Relaxed structures: F-43m ZnTe(110) on Cmcm BaPdS2(110)

4 cells of ZnTe(110) on 3 of BaPdS2(110), with [001] along [1-10]; the film is strained by +3.8% and −2.3% in the plane and −1.1% along its normal. The learned potential PET-MAD placed the film on the substrate, for up to three pairs of terminations. DFT then relaxed up to 6 Å on each side of the interface, with the rest of the substrate held and the rest of the film rigid, and the same atoms of each slab alone.

The interface (24 Ba, 24 Pd, 48 S, 36 Te and 36 Zn atoms), relaxed in r2SCAN+rVV10:
168
Lattice="0 6.3187 0 -16.8144 0 0 0 0 53.76" pbc="T T F"
S -12.611 4.353 6.596
S -7.006 4.353 6.596
S -1.401 4.353 6.596
Ba -12.608 1.13 6.805
Ba -7.003 1.13 6.805
Ba -1.399 1.13 6.805
S -15.41 6.271 7.626
S -9.805 6.271 7.626
S -4.2 6.271 7.626
Pd -16.803 4.503 8.472
Pd -14.016 4.508 8.476
Pd -11.199 4.503 8.472
Pd -8.411 4.508 8.476
Pd -5.594 4.503 8.472
Pd -2.806 4.508 8.476
S -12.608 2.796 9.344
S -7.004 2.796 9.344
S -1.399 2.796 9.344
S -15.412 4.587 10.424
S -9.807 4.587 10.424
S -4.203 4.587 10.424
Ba -15.41 1.384 10.528
Ba -9.806 1.384 10.528
Ba -4.201 1.384 10.528
Ba -12.611 4.122 12.232
Ba -7.006 4.122 12.232
Ba -1.401 4.122 12.232
S -12.611 0.945 12.322
S -7.006 0.945 12.322
S -1.401 0.945 12.322
S -15.413 2.681 13.425
S -9.808 2.681 13.425
S -4.204 2.681 13.425
Pd -14.012 0.95 14.231
Pd -11.21 0.95 14.231
Pd -8.407 0.95 14.231
Pd -5.605 0.95 14.231
Pd -2.802 0.95 14.231
Pd 0 0.95 14.231
S -12.611 5.538 15.038
S -7.006 5.538 15.038
S -1.401 5.538 15.038
S -15.413 0.955 16.141
S -9.808 0.955 16.141
S -4.204 0.955 16.141
Ba -15.413 4.097 16.231
Ba -9.808 4.097 16.231
Ba -4.204 4.097 16.231
Ba -12.611 0.487 17.952
Ba -7.006 0.487 17.952
Ba -1.401 0.487 17.952
S -12.611 3.629 18.042
S -7.006 3.629 18.042
S -1.401 3.629 18.042
S -15.413 5.365 19.145
S -9.808 5.365 19.145
S -4.204 5.365 19.145
Pd -14.012 3.634 19.952
Pd -11.21 3.634 19.952
Pd -8.407 3.634 19.952
Pd -5.605 3.634 19.952
Pd -2.802 3.634 19.952
Pd 0 3.634 19.952
S -12.611 1.904 20.758
S -7.006 1.904 20.758
S -1.401 1.904 20.758
S -15.413 3.639 21.861
S -9.808 3.639 21.861
S -4.204 3.639 21.861
Ba -15.413 0.463 21.951
Ba -9.808 0.463 21.951
Ba -4.204 0.463 21.951
Ba -12.637 3.19 23.648
Ba -1.371 3.188 23.652
S -12.621 6.316 23.701
S -1.374 6.313 23.705
Ba -7.004 3.188 23.763
S -6.996 0.002 23.992
S -9.768 1.735 24.828
S -4.228 1.733 24.828
S -15.407 1.814 24.801
Pd -11.249 0.046 25.646
Pd -2.745 0.047 25.65
Pd -16.802 0.072 25.64
Pd -14.007 0.075 25.636
Pd -8.423 0.07 25.853
Pd -5.571 0.07 25.854
S -12.656 4.662 26.475
S -1.341 4.661 26.481
S -6.999 4.706 26.735
Ba -9.95 3.455 27.344
Ba -4.062 3.465 27.337
Ba -15.401 3.396 27.425
S -15.4 0.171 27.514
S -10.062 0.224 27.639
S -3.926 0.234 27.645
Te -13.159 2.108 29.822
Te -0.788 2.104 29.833
Zn -10.987 0.623 29.922
Zn -2.96 0.617 29.917
Zn -15.381 0.66 29.918
Te -8.979 2.237 30.273
Te -4.953 2.243 30.288
Zn -6.965 0.799 30.714
Te -15.376 5.223 31.936
Zn -13.257 3.599 31.987
Zn -0.682 3.601 31.992
Te -11.214 5.301 32.026
Te -2.722 5.303 32.029
Te -6.968 5.196 32.343
Zn -9.16 3.748 32.355
Zn -4.774 3.753 32.369
Zn -15.372 0.462 34.153
Zn -11.246 0.503 34.215
Zn -2.684 0.505 34.216
Te -13.305 2.132 34.207
Te -0.625 2.133 34.209
Zn -6.968 0.595 34.335
Te -9.122 2.08 34.35
Te -4.811 2.077 34.355
Zn -13.27 3.689 36.382
Zn -9.067 3.689 36.382
Zn -4.863 3.689 36.382
Zn -0.66 3.689 36.382
Te -15.372 5.283 36.382
Te -11.169 5.283 36.382
Te -6.965 5.283 36.382
Te -2.761 5.283 36.382
Zn -15.372 0.529 38.51
Zn -11.169 0.529 38.51
Zn -6.965 0.529 38.51
Zn -2.761 0.529 38.51
Te -13.27 2.124 38.511
Te -9.067 2.124 38.511
Te -4.863 2.124 38.511
Te -0.66 2.124 38.511
Zn -13.27 3.689 40.639
Zn -9.067 3.689 40.639
Zn -4.863 3.689 40.639
Zn -0.66 3.689 40.639
Te -15.372 5.283 40.639
Te -11.169 5.283 40.639
Te -6.965 5.283 40.639
Te -2.761 5.283 40.639
Zn -15.371 0.542 42.738
Zn -11.167 0.542 42.738
Zn -6.964 0.542 42.738
Zn -2.76 0.542 42.738
Te -13.27 2.137 42.776
Te -9.066 2.137 42.776
Te -4.862 2.137 42.776
Te -0.659 2.137 42.776
Te -15.375 5.273 44.863
Te -11.171 5.273 44.863
Te -6.968 5.273 44.863
Te -2.764 5.273 44.863
Zn -13.271 3.675 44.962
Zn -9.068 3.675 44.962
Zn -4.864 3.675 44.962
Zn -0.661 3.675 44.962
Zn -15.378 0.995 46.441
Zn -11.174 0.995 46.441
Zn -6.971 0.995 46.441
Zn -2.767 0.995 46.441
Te -13.274 2.266 47.181
Te -9.07 2.266 47.181
Te -4.867 2.266 47.181
Te -0.663 2.266 47.181

The strained slab of F-43m ZnTe(110) alone (36 Te and 36 Zn atoms), relaxed in r2SCAN+rVV10:
72
Lattice="0 6.3187 0 -16.8144 0 0 0 0 30.72" pbc="T T F"
Te -13.272 2.266 6.692
Te -9.068 2.268 6.692
Te -4.864 2.268 6.692
Te -0.661 2.268 6.688
Zn -15.375 1.002 7.432
Zn -11.17 1.002 7.432
Zn -6.967 1.004 7.434
Zn -2.764 1.003 7.431
Zn -13.266 3.677 8.909
Zn -9.063 3.679 8.909
Zn -4.86 3.679 8.909
Zn -0.656 3.677 8.908
Te -15.37 5.275 9.008
Te -11.167 5.277 9.009
Te -6.963 5.278 9.01
Te -2.759 5.277 9.008
Zn -15.367 0.545 11.132
Zn -11.163 0.546 11.133
Zn -6.96 0.546 11.133
Zn -2.757 0.546 11.133
Te -13.266 2.143 11.096
Te -9.062 2.144 11.094
Te -4.86 2.144 11.094
Te -0.656 2.143 11.095
Zn -13.265 3.691 13.233
Zn -9.061 3.691 13.233
Zn -4.857 3.691 13.233
Zn -0.654 3.691 13.233
Te -15.366 5.286 13.234
Te -11.163 5.286 13.234
Te -6.959 5.286 13.234
Te -2.756 5.286 13.234
Zn -15.366 0.532 15.362
Zn -11.163 0.532 15.362
Zn -6.959 0.532 15.362
Zn -2.756 0.532 15.362
Te -13.265 2.126 15.362
Te -9.061 2.126 15.362
Te -4.857 2.126 15.362
Te -0.654 2.126 15.362
Zn -13.265 3.691 17.49
Zn -9.061 3.691 17.49
Zn -4.857 3.691 17.49
Zn -0.654 3.691 17.49
Te -15.366 5.286 17.49
Te -11.163 5.286 17.49
Te -6.959 5.286 17.49
Te -2.756 5.286 17.49
Zn -15.365 0.544 19.59
Zn -11.162 0.544 19.59
Zn -6.958 0.544 19.59
Zn -2.754 0.544 19.59
Te -13.264 2.14 19.628
Te -9.06 2.14 19.628
Te -4.857 2.14 19.628
Te -0.653 2.14 19.628
Te -15.369 5.275 21.715
Te -11.165 5.275 21.715
Te -6.962 5.275 21.715
Te -2.758 5.275 21.715
Zn -13.266 3.678 21.814
Zn -9.062 3.678 21.814
Zn -4.858 3.678 21.814
Zn -0.655 3.678 21.814
Zn -15.372 0.998 23.292
Zn -11.168 0.998 23.292
Zn -6.965 0.998 23.292
Zn -2.761 0.998 23.292
Te -13.268 2.269 24.032
Te -9.065 2.269 24.032
Te -4.861 2.269 24.032
Te -0.657 2.269 24.032
